Relaxed structures: P63/mmc Cd(0001) on P63/mmc Zn(0001)

7 cells of Cd(0001) on 9 of Zn(0001), with [1-540] along [11-20]; the film is strained by +0.0% and +0.0% in the plane and +0.2% along its normal. The learned potential PET-MAD placed the film on the substrate, for up to three pairs of terminations. DFT then relaxed up to 6 Å on each side of the interface, with the rest of the substrate held and the rest of the film rigid, and the same atoms of each slab alone.

The interface (Cd35Zn45), relaxed in r2SCAN+rVV10:
80
Lattice="7.8833 0 0 -3.9416 6.8271 0 0 0 38.4" pbc="T T F"
Zn 1.306 0.759 7.681
Zn 3.934 0.759 7.681
Zn 6.561 0.759 7.681
Zn -0.008 3.034 7.681
Zn 2.62 3.034 7.681
Zn 5.248 3.034 7.681
Zn -1.322 5.31 7.681
Zn 1.306 5.31 7.681
Zn 3.934 5.31 7.681
Zn -0.005 1.516 10.058
Zn 2.623 1.516 10.058
Zn 5.25 1.516 10.058
Zn -1.319 3.792 10.058
Zn 1.309 3.792 10.058
Zn 3.937 3.792 10.058
Zn -2.633 6.068 10.058
Zn -0.005 6.068 10.058
Zn 2.623 6.068 10.058
Zn 1.314 0.759 12.355
Zn 3.942 0.759 12.355
Zn 6.569 0.759 12.355
Zn 0 3.034 12.355
Zn 2.628 3.034 12.355
Zn 5.255 3.034 12.355
Zn -1.314 5.31 12.355
Zn 1.314 5.31 12.355
Zn 3.942 5.31 12.355
Zn 0.009 1.506 14.64
Zn -1.321 3.795 14.638
Zn 1.328 3.801 14.639
Zn 2.646 1.52 14.663
Zn 5.256 1.502 14.659
Zn 3.948 3.802 14.676
Zn -2.635 6.071 14.675
Zn -0.005 6.08 14.655
Zn 2.637 6.063 14.672
Zn 0.006 3.036 16.87
Zn 1.309 0.762 17.009
Zn 6.581 0.767 16.998
Zn 2.622 3.035 17.02
Zn 5.274 3.049 16.988
Zn -1.299 5.306 16.983
Zn 1.322 5.3 16.979
Zn 3.954 0.764 17.161
Zn 3.953 5.309 17.231
Cd 7.436 0.143 19.837
Cd 2.356 1.159 19.79
Cd 5.181 2.061 19.809
Cd 2.887 4.075 19.84
Cd -2.193 4.998 19.839
Cd 0.606 6.006 19.82
Cd 0.09 3.082 19.858
Cd 5.706 0.463 22.566
Cd 0.642 1.443 22.589
Cd 3.465 2.417 22.559
Cd -1.606 3.392 22.602
Cd 1.21 4.367 22.601
Cd 4.023 5.343 22.601
Cd -1.051 6.323 22.557
Cd 7.407 0.143 25.322
Cd 2.339 1.118 25.322
Cd 5.154 2.094 25.322
Cd 0.087 3.069 25.322
Cd 2.902 4.044 25.322
Cd -2.166 5.02 25.322
Cd 0.65 5.995 25.322
Cd 5.717 0.47 28.048
Cd 0.649 1.446 28.048
Cd 3.465 2.421 28.048
Cd -1.603 3.396 28.048
Cd 1.212 4.371 28.048
Cd 4.028 5.347 28.048
Cd -1.04 6.322 28.048
Cd 7.405 0.144 30.863
Cd 2.338 1.119 30.863
Cd 5.153 2.095 30.863
Cd 0.085 3.07 30.863
Cd 2.901 4.046 30.863
Cd -2.167 5.021 30.863
Cd 0.648 5.996 30.863

The strained slab of P63/mmc Cd(0001) alone (Cd35), relaxed in r2SCAN+rVV10:
35
Lattice="7.8833 0 0 -3.9416 6.8271 0 0 0 25.6" pbc="T T F"
Cd 7.411 0.144 7.265
Cd 2.343 1.119 7.265
Cd 5.159 2.095 7.265
Cd 0.091 3.07 7.265
Cd 2.906 4.045 7.265
Cd -2.161 5.02 7.265
Cd 0.654 5.996 7.265
Cd 5.723 0.472 10.08
Cd 0.655 1.447 10.08
Cd 3.47 2.422 10.08
Cd -1.597 3.398 10.08
Cd 1.218 4.373 10.08
Cd 4.033 5.348 10.08
Cd -1.034 6.324 10.08
Cd 7.413 0.144 12.794
Cd 2.345 1.119 12.794
Cd 5.16 2.094 12.794
Cd 0.092 3.07 12.794
Cd 2.908 4.045 12.794
Cd -2.16 5.02 12.794
Cd 0.656 5.995 12.794
Cd 5.723 0.471 15.52
Cd 0.655 1.446 15.52
Cd 3.47 2.421 15.52
Cd -1.597 3.397 15.52
Cd 1.218 4.372 15.52
Cd 4.033 5.347 15.52
Cd -1.034 6.323 15.52
Cd 7.411 0.145 18.335
Cd 2.343 1.12 18.335
Cd 5.159 2.095 18.335
Cd 0.091 3.071 18.335
Cd 2.907 4.046 18.335
Cd -2.161 5.021 18.335
Cd 0.654 5.997 18.335
